Relaxed structures from a DFT study of NbH3Cp2 adsorbed on Si-terminated NbSi2(10-12)

They can include metastable forms and reference structures, such as a clean host or a free molecule. Learned potentials proposed many of the starting structures, and made any amorphous part.

A slab (C10H13Nb37Si80), relaxed in rev-vdW-DF2 with the first 60 atoms held:
140
Lattice="14.3393 0 0 -1.4309 14.2677 0 0 0 27.5" pbc="T T F"
Si 10.837 1.617 6
Si 6.56 2.243 6.037
Si -0.275 5.184 6
Si 9.787 5.81 6.037
Si 2.952 8.751 6
Si 13.014 9.377 6.037
Si 6.179 12.318 6
Si 1.902 12.944 6.037
Si 13.782 0.504 6.487
Si 2.67 4.071 6.487
Si 5.897 7.638 6.487
Si 9.124 11.205 6.487
Nb 8.364 0.541 6.881
Si 4.105 1.081 6.863
Nb 11.592 4.108 6.881
Si 7.332 4.648 6.863
Nb 0.479 7.675 6.881
Si 10.559 8.215 6.863
Nb 3.706 11.241 6.881
Si -0.553 11.782 6.863
Nb 0.284 2.986 7.313
Nb 3.511 6.553 7.313
Nb 6.738 10.12 7.313
Nb 9.965 13.687 7.313
Nb 1.702 0.082 7.744
Nb 4.929 3.648 7.744
Nb 8.156 7.215 7.744
Nb 11.384 10.782 7.744
Si 9.119 3.031 7.763
Si 12.346 6.598 7.763
Si 1.234 10.165 7.763
Si 4.461 13.732 7.763
Si 12.238 1.901 8.138
Si 1.126 5.468 8.138
Si 4.353 9.035 8.138
Si 7.58 12.602 8.138
Si 6.803 2.023 8.588
Si 2.526 2.649 8.626
Si 10.03 5.59 8.588
Si 5.753 6.216 8.626
Si 13.257 9.157 8.588
Si 8.981 9.783 8.626
Si 2.145 12.724 8.588
Si 12.208 13.35 8.626
Si 9.748 0.911 9.076
Si 12.975 4.478 9.076
Si 1.863 8.045 9.076
Si 5.09 11.611 9.076
Nb 4.331 0.947 9.47
Si 0.071 1.487 9.451
Nb 7.558 4.514 9.47
Si 3.298 5.054 9.451
Nb 10.785 8.081 9.47
Si 6.525 8.621 9.451
Nb -0.327 11.648 9.47
Si 9.753 12.188 9.451
Nb 10.589 3.393 9.901
Nb -0.523 6.959 9.901
Nb 2.704 10.526 9.901
Nb 5.931 14.093 9.901
Nb 12.01 0.493 10.306
Si 5.085 3.432 10.329
Nb 0.896 4.059 10.307
Si 8.3 6.991 10.309
Nb 4.124 7.631 10.32
Si 11.549 10.576 10.308
Nb 7.351 11.196 10.307
Si 0.434 14.132 10.319
Si 8.229 2.293 10.698
Si 11.446 5.852 10.73
Si 0.346 9.435 10.695
Si 3.565 13.009 10.71
Si 12.831 3.068 11.191
Si 5.939 5.987 11.239
Si 1.726 6.632 11.177
Si 4.943 10.213 11.178
Si 12.411 13.14 11.239
Si 8.183 13.755 11.167
Si 2.725 2.439 11.261
Si 9.172 9.569 11.286
Si 8.952 4.848 11.616
Si 5.713 1.341 11.699
Si 1.062 12.037 11.701
Si 12.139 8.452 11.767
Nb 0.307 1.388 12.037
Nb 3.53 4.957 12.049
Nb 6.751 8.529 12.012
Nb 10.003 12.087 12.028
Si 10.492 1.89 12.219
Si 13.68 5.478 12.243
Si 2.582 9.042 12.218
Si 5.798 12.591 12.217
Nb 3.364 0.214 12.398
Nb 6.606 3.783 12.431
Nb 9.733 7.281 12.396
Nb 13.055 10.912 12.366
Nb 7.965 0.864 12.827
Nb 0.1 8.049 12.832
Si 1.148 3.817 12.942
Nb 11.176 4.499 12.932
Nb 3.311 11.599 12.866
Si 12.287 0.233 12.956
Si 4.393 7.368 12.966
Si 7.623 10.905 12.954
Si 4.214 2.645 13.21
Si 10.722 9.852 13.227
Si -0.459 13.344 13.191
Si 7.378 6.334 13.26
Si 8.9 3.202 13.524
Si 12.849 2.63 13.591
Si 1.694 6.198 13.577
Si 4.896 9.733 13.579
Si 1.034 10.435 13.591
Si 8.178 13.317 13.561
Si 4.267 14.009 13.601
Si 12.128 6.915 13.685
H 10.034 6.04 13.818
H 10.728 4.747 14.946
H 7.631 6.576 14.949
C 10.888 9.198 15.104
Nb 8.875 5.18 15.167
C 11.429 7.752 15.325
H 11.633 9.953 15.418
H 6.381 3.381 15.762
C 9.647 9.262 15.906
C 10.291 7.001 16.042
H 12.295 7.814 16.007
H 9.051 10.169 16.016
H 8.767 2.149 16.066
C 7.24 3.783 16.294
C 8.516 3.147 16.417
C 9.344 8.05 16.433
H 10.691 6.38 16.852
C 7.292 5.014 17
H 6.477 5.727 17.096
H 8.47 7.879 17.064
C 9.353 3.998 17.196
H 10.384 3.796 17.476
C 8.592 5.146 17.556
H 8.941 5.975 18.163

A slab (C10H13Nb37Si80), relaxed in rev-vdW-DF2 with the first 60 atoms held:
140
Lattice="14.3393 0 0 -1.4309 14.2677 0 0 0 27.5" pbc="T T F"
Si 10.837 1.617 6
Si 6.56 2.243 6.037
Si -0.275 5.184 6
Si 9.787 5.81 6.037
Si 2.952 8.751 6
Si 13.014 9.377 6.037
Si 6.179 12.318 6
Si 1.902 12.944 6.037
Si 13.782 0.504 6.487
Si 2.67 4.071 6.487
Si 5.897 7.638 6.487
Si 9.124 11.205 6.487
Nb 8.364 0.541 6.881
Si 4.105 1.081 6.863
Nb 11.592 4.108 6.881
Si 7.332 4.648 6.863
Nb 0.479 7.675 6.881
Si 10.559 8.215 6.863
Nb 3.706 11.241 6.881
Si -0.553 11.782 6.863
Nb 0.284 2.986 7.313
Nb 3.511 6.553 7.313
Nb 6.738 10.12 7.313
Nb 9.965 13.687 7.313
Nb 1.702 0.082 7.744
Nb 4.929 3.648 7.744
Nb 8.156 7.215 7.744
Nb 11.384 10.782 7.744
Si 9.119 3.031 7.763
Si 12.346 6.598 7.763
Si 1.234 10.165 7.763
Si 4.461 13.732 7.763
Si 12.238 1.901 8.138
Si 1.126 5.468 8.138
Si 4.353 9.035 8.138
Si 7.58 12.602 8.138
Si 6.803 2.023 8.588
Si 2.526 2.649 8.626
Si 10.03 5.59 8.588
Si 5.753 6.216 8.626
Si 13.257 9.157 8.588
Si 8.981 9.783 8.626
Si 2.145 12.724 8.588
Si 12.208 13.35 8.626
Si 9.748 0.911 9.076
Si 12.975 4.478 9.076
Si 1.863 8.045 9.076
Si 5.09 11.611 9.076
Nb 4.331 0.947 9.47
Si 0.071 1.487 9.451
Nb 7.558 4.514 9.47
Si 3.298 5.054 9.451
Nb 10.785 8.081 9.47
Si 6.525 8.621 9.451
Nb -0.327 11.648 9.47
Si 9.753 12.188 9.451
Nb 10.589 3.393 9.901
Nb -0.523 6.959 9.901
Nb 2.704 10.526 9.901
Nb 5.931 14.093 9.901
Nb 12.007 0.498 10.308
Si 5.082 3.432 10.311
Nb 0.892 4.062 10.308
Si 8.314 7.003 10.32
Nb 4.121 7.63 10.309
Si 11.544 10.555 10.318
Nb 7.354 11.19 10.304
Si 0.42 14.123 10.315
Si 8.226 2.31 10.729
Si 11.447 5.874 10.707
Si 0.335 9.438 10.71
Si 3.565 12.998 10.708
Si 8.178 13.745 11.132
Si 2.716 2.432 11.225
Si 12.839 3.07 11.178
Si 1.722 6.638 11.182
Si 4.957 10.2 11.181
Si 12.41 13.129 11.248
Si 5.948 6.006 11.251
Si 9.183 9.562 11.258
Si 5.717 1.351 11.72
Si 8.939 4.907 11.693
Si 12.164 8.458 11.703
Si 1.042 12.027 11.709
Nb 0.306 1.381 12.04
Nb 3.532 4.953 12.032
Nb 6.765 8.515 12.035
Nb 10.001 12.076 12.03
Si 10.469 1.902 12.216
Si 13.69 5.47 12.213
Si 2.574 9.023 12.214
Si 5.828 12.58 12.234
Nb 3.338 0.214 12.389
Nb 6.584 3.781 12.381
Nb 9.81 7.338 12.407
Nb 13.034 10.904 12.404
Nb 3.296 11.556 12.845
Si 12.288 0.251 12.936
Nb 7.98 0.886 12.921
Si 1.165 3.794 12.942
Nb 11.188 4.458 12.86
Si 4.396 7.337 12.95
Nb 0.076 8.018 12.864
Si 7.63 10.943 12.935
Si 4.144 2.656 13.176
Si 7.417 6.2 13.208
Si 10.669 9.763 13.206
Si -0.464 13.335 13.21
Si 8.345 13.439 13.501
Si 4.188 13.92 13.528
Si 12.822 2.634 13.579
Si 8.929 3.328 13.588
Si 1.684 6.164 13.578
Si 12.145 6.869 13.606
Si 4.879 9.685 13.57
Si 1.032 10.423 13.604
H 7.743 1.027 14.904
H 6.285 12.167 15.078
H 5.653 0.127 15.202
H 6.447 3.338 15.306
H 4.213 1.977 15.955
C 6.095 12.512 16.093
C 6.268 2.818 16.245
H 3.905 12.099 16.31
H 8.538 1.092 16.425
Nb 6.896 0.521 16.527
C 5.087 2.102 16.593
C 4.829 12.472 16.75
H 8.114 13.176 16.796
C 7.054 13.042 16.995
C 7.174 2.763 17.343
H 8.142 3.252 17.39
C 5.27 1.58 17.899
C 5.007 12.985 18.058
C 6.376 13.36 18.207
C 6.561 1.985 18.363
H 4.542 0.993 18.453
H 4.234 13.081 18.816
H 6.835 13.777 19.099
H 6.989 1.76 19.337

A slab (C10H13Nb37Si80), relaxed in rev-vdW-DF2 with the first 60 atoms held:
140
Lattice="14.3393 0 0 -1.4309 14.2677 0 0 0 27.5" pbc="T T F"
Si 10.837 1.617 6
Si 6.56 2.243 6.037
Si -0.275 5.184 6
Si 9.787 5.81 6.037
Si 2.952 8.751 6
Si 13.014 9.377 6.037
Si 6.179 12.318 6
Si 1.902 12.944 6.037
Si 13.782 0.504 6.487
Si 2.67 4.071 6.487
Si 5.897 7.638 6.487
Si 9.124 11.205 6.487
Nb 8.364 0.541 6.881
Si 4.105 1.081 6.863
Nb 11.592 4.108 6.881
Si 7.332 4.648 6.863
Nb 0.479 7.675 6.881
Si 10.559 8.215 6.863
Nb 3.706 11.241 6.881
Si -0.553 11.782 6.863
Nb 0.284 2.986 7.313
Nb 3.511 6.553 7.313
Nb 6.738 10.12 7.313
Nb 9.965 13.687 7.313
Nb 1.702 0.082 7.744
Nb 4.929 3.648 7.744
Nb 8.156 7.215 7.744
Nb 11.384 10.782 7.744
Si 9.119 3.031 7.763
Si 12.346 6.598 7.763
Si 1.234 10.165 7.763
Si 4.461 13.732 7.763
Si 12.238 1.901 8.138
Si 1.126 5.468 8.138
Si 4.353 9.035 8.138
Si 7.58 12.602 8.138
Si 6.803 2.023 8.588
Si 2.526 2.649 8.626
Si 10.03 5.59 8.588
Si 5.753 6.216 8.626
Si 13.257 9.157 8.588
Si 8.981 9.783 8.626
Si 2.145 12.724 8.588
Si 12.208 13.35 8.626
Si 9.748 0.911 9.076
Si 12.975 4.478 9.076
Si 1.863 8.045 9.076
Si 5.09 11.611 9.076
Nb 4.331 0.947 9.47
Si 0.071 1.487 9.451
Nb 7.558 4.514 9.47
Si 3.298 5.054 9.451
Nb 10.785 8.081 9.47
Si 6.525 8.621 9.451
Nb -0.327 11.648 9.47
Si 9.753 12.188 9.451
Nb 10.589 3.393 9.901
Nb -0.523 6.959 9.901
Nb 2.704 10.526 9.901
Nb 5.931 14.093 9.901
Nb 12.013 0.487 10.304
Nb 0.885 4.064 10.3
Si 8.303 6.995 10.326
Nb 4.124 7.625 10.29
Si 11.546 10.566 10.324
Si 0.414 14.119 10.319
Si 5.103 3.438 10.361
Nb 7.364 11.233 10.431
Si 8.236 2.258 10.732
Si 11.449 5.874 10.702
Si 0.33 9.444 10.707
Si 3.526 13.008 10.7
Si 9.256 9.531 11.136
Si 2.71 2.408 11.177
Si 12.837 3.058 11.16
Si 1.716 6.636 11.176
Si 4.97 10.211 11.208
Si 8.218 13.847 11.19
Si 5.984 5.975 11.283
Si 12.423 13.135 11.255
Si 5.716 1.347 11.734
Si 8.893 4.91 11.708
Si 12.17 8.453 11.691
Si 1.032 12.032 11.71
Nb 0.308 1.383 12.033
Nb 3.503 4.936 12.036
Nb 6.748 8.475 12.046
Nb 10.023 12.066 12.005
Si 5.638 12.592 12.1
Si 10.453 1.899 12.178
Si 13.69 5.465 12.211
Si 2.561 9.037 12.202
Nb 3.338 0.2 12.4
Nb 9.813 7.342 12.402
Nb 13.03 10.905 12.414
Nb 6.537 3.763 12.644
Nb 11.185 4.466 12.822
Si 12.286 0.217 12.946
Nb 7.982 0.847 12.915
Si 1.151 3.786 12.937
Si 4.328 7.363 12.89
Nb 0.073 8.025 12.858
Nb 3.276 11.577 12.87
Si 3.986 2.623 13.215
Si 10.63 9.781 13.25
Si 8.136 10.39 13.168
Si -0.472 13.33 13.234
Si 7.762 12.711 13.26
Si 7.495 6.274 13.358
Si 12.87 2.649 13.55
Si 1.653 6.151 13.573
Si 12.148 6.858 13.586
Si 4.856 9.688 13.585
Si 1.013 10.425 13.604
Si 4.199 13.964 13.568
Si 8.968 3.289 13.69
H 5.586 4.862 13.894
H 6.189 3.042 14.402
H 10.102 0.673 14.914
C 9.28 1.295 15.264
Nb 6.822 4.681 15.304
H 8.428 5.457 15.305
H 4.008 5.841 15.35
H 6.008 7.658 15.566
C 8.024 0.841 15.741
C 9.444 2.691 15.655
H 6.237 14.082 15.715
H 10.422 3.121 15.873
C 4.86 5.777 16.024
C 5.928 6.725 16.118
C 7.423 1.894 16.478
C 8.271 3.015 16.462
H 6.459 1.828 16.982
C 5.084 4.755 16.99
C 6.811 6.278 17.147
H 8.293 3.818 17.198
H 4.447 3.89 17.162
H 7.711 6.788 17.478
C 6.274 5.078 17.688
H 6.712 4.49 18.492

A slab (C10H13Nb37Si80), relaxed in rev-vdW-DF2 with the first 60 atoms held:
140
Lattice="14.3393 0 0 -1.4309 14.2677 0 0 0 27.5" pbc="T T F"
Si 10.837 1.617 6
Si 6.56 2.243 6.037
Si -0.275 5.184 6
Si 9.787 5.81 6.037
Si 2.952 8.751 6
Si 13.014 9.377 6.037
Si 6.179 12.318 6
Si 1.902 12.944 6.037
Si 13.782 0.504 6.487
Si 2.67 4.071 6.487
Si 5.897 7.638 6.487
Si 9.124 11.205 6.487
Nb 8.364 0.541 6.881
Si 4.105 1.081 6.863
Nb 11.592 4.108 6.881
Si 7.332 4.648 6.863
Nb 0.479 7.675 6.881
Si 10.559 8.215 6.863
Nb 3.706 11.241 6.881
Si -0.553 11.782 6.863
Nb 0.284 2.986 7.313
Nb 3.511 6.553 7.313
Nb 6.738 10.12 7.313
Nb 9.965 13.687 7.313
Nb 1.702 0.082 7.744
Nb 4.929 3.648 7.744
Nb 8.156 7.215 7.744
Nb 11.384 10.782 7.744
Si 9.119 3.031 7.763
Si 12.346 6.598 7.763
Si 1.234 10.165 7.763
Si 4.461 13.732 7.763
Si 12.238 1.901 8.138
Si 1.126 5.468 8.138
Si 4.353 9.035 8.138
Si 7.58 12.602 8.138
Si 6.803 2.023 8.588
Si 2.526 2.649 8.626
Si 10.03 5.59 8.588
Si 5.753 6.216 8.626
Si 13.257 9.157 8.588
Si 8.981 9.783 8.626
Si 2.145 12.724 8.588
Si 12.208 13.35 8.626
Si 9.748 0.911 9.076
Si 12.975 4.478 9.076
Si 1.863 8.045 9.076
Si 5.09 11.611 9.076
Nb 4.331 0.947 9.47
Si 0.071 1.487 9.451
Nb 7.558 4.514 9.47
Si 3.298 5.054 9.451
Nb 10.785 8.081 9.47
Si 6.525 8.621 9.451
Nb -0.327 11.648 9.47
Si 9.753 12.188 9.451
Nb 10.589 3.393 9.901
Nb -0.523 6.959 9.901
Nb 2.704 10.526 9.901
Nb 5.931 14.093 9.901
Nb 12.007 0.496 10.308
Si 5.08 3.431 10.317
Nb 0.894 4.062 10.306
Si 8.308 7.003 10.321
Nb 4.119 7.628 10.308
Si 11.542 10.557 10.321
Nb 7.353 11.21 10.334
Si 0.422 14.125 10.316
Si 8.227 2.312 10.725
Si 11.451 5.87 10.709
Si 0.333 9.441 10.711
Si 3.556 13.004 10.706
Si 8.202 13.804 11.127
Si 2.725 2.434 11.249
Si 12.834 3.059 11.159
Si 5.948 5.997 11.246
Si 1.724 6.636 11.18
Si 9.191 9.56 11.243
Si 4.951 10.2 11.184
Si 12.41 13.131 11.254
Si 5.727 1.336 11.694
Si 8.941 4.911 11.681
Si 12.16 8.461 11.709
Si 1.044 12.031 11.713
Nb 0.309 1.383 12.039
Nb 3.529 4.945 12.038
Nb 6.757 8.503 12.042
Nb 9.995 12.08 12.029
Si 10.459 1.899 12.232
Si 13.692 5.473 12.214
Si 2.571 9.033 12.205
Si 5.783 12.577 12.219
Nb 3.346 0.209 12.393
Nb 6.577 3.783 12.395
Nb 9.808 7.341 12.408
Nb 13.037 10.905 12.408
Si 12.279 0.261 12.926
Nb 7.977 0.874 12.931
Si 1.157 3.809 12.938
Nb 11.188 4.464 12.867
Si 4.388 7.327 12.949
Nb 0.077 8.021 12.864
Nb 3.303 11.579 12.861
Si 7.624 10.857 12.954
Si 4.206 2.625 13.202
Si 7.42 6.196 13.202
Si 10.65 9.775 13.213
Si -0.467 13.335 13.215
Si 8.12 13.164 13.483
Si 4.204 14.011 13.542
Si 12.93 2.729 13.552
Si 8.89 3.354 13.574
Si 1.694 6.178 13.579
Si 12.144 6.868 13.606
Si 4.845 9.665 13.566
Si 1.03 10.425 13.604
H 8.108 0.628 14.936
H 10.652 2.014 15.123
H 5.427 12.218 15.161
H 8.397 13.168 15.17
H 10.556 14.09 15.938
C 10.554 1.536 16.096
H 7.571 11.009 16.231
C 5.834 12.421 16.151
H 7.711 1.095 16.421
C 11.267 0.383 16.533
Nb 7.488 14.113 16.49
C 6.968 11.77 16.723
H 4.42 13.945 16.978
H 9.108 2.881 17.15
C 5.305 13.328 17.109
C 9.731 1.991 17.166
C 10.864 0.102 17.863
C 7.152 12.289 18.028
C 9.908 1.09 18.254
C 6.138 13.267 18.264
H 9.804 13.556 18.48
H 7.928 11.991 18.728
H 9.427 1.161 19.226
H 5.998 13.836 19.179
